Relaxed structures from a DFT study of gaseous Pt(acac); name: (acetylacetonato)platinum

They can include metastable forms and fragments. An ion may have rearranged or come apart. Learned potentials proposed many of the starting structures.

The neutral form of Pt(acac) (5 C, 7 H, 2 O and 1 Pt atoms, doublet), relaxed in ωB97X-D3(BJ):
15
pbc="F F F"
Pt 2.588 -1.314 -0.269
C -1.01 -1.234 1.989
C 0.059 -0.93 0.964
O 1.099 -1.663 1.076
C -0.181 0.092 0.019
C 0.62 0.585 -1.035
C 0.079 1.706 -1.892
O 1.788 0.197 -1.377
H -1.894 -0.594 1.878
H -0.587 -1.104 2.997
H -1.308 -2.289 1.893
H -1.149 0.583 0.119
H 0.765 2.565 -1.832
H -0.927 2.022 -1.588
H 0.058 1.376 -2.942

The cation of Pt(acac) (5 C, 7 H, 2 O and 1 Pt atoms, charge +1, singlet), relaxed in ωB97X-D3(BJ):
15
pbc="F F F"
Pt 2.506 -1.255 -0.256
C -0.973 -1.276 2.008
C 0.006 -0.879 0.947
O 1.101 -1.574 0.983
C -0.275 0.14 0.03
C 0.549 0.601 -1.003
C 0.119 1.704 -1.921
O 1.733 0.147 -1.278
H -1.877 -0.658 1.971
H -0.495 -1.177 2.995
H -1.242 -2.335 1.873
H -1.243 0.629 0.131
H 0.837 2.536 -1.848
H -0.887 2.061 -1.675
H 0.141 1.337 -2.959

The anion of Pt(acac) (5 C, 7 H, 2 O and 1 Pt atoms, charge -1, triplet), relaxed in ωB97X-D3(BJ):
15
pbc="F F F"
Pt 2.876 -1.379 -0.255
C -1.022 -1.251 1.981
C 0.056 -0.914 0.955
O 1.106 -1.595 1.052
C -0.234 0.111 0.02
C 0.605 0.595 -1.014
C 0.057 1.715 -1.895
O 1.766 0.217 -1.307
H -1.93 -0.641 1.869
H -0.609 -1.106 2.992
H -1.286 -2.316 1.884
H -1.216 0.581 0.106
H 0.732 2.583 -1.829
H -0.961 2.024 -1.615
H 0.059 1.376 -2.943
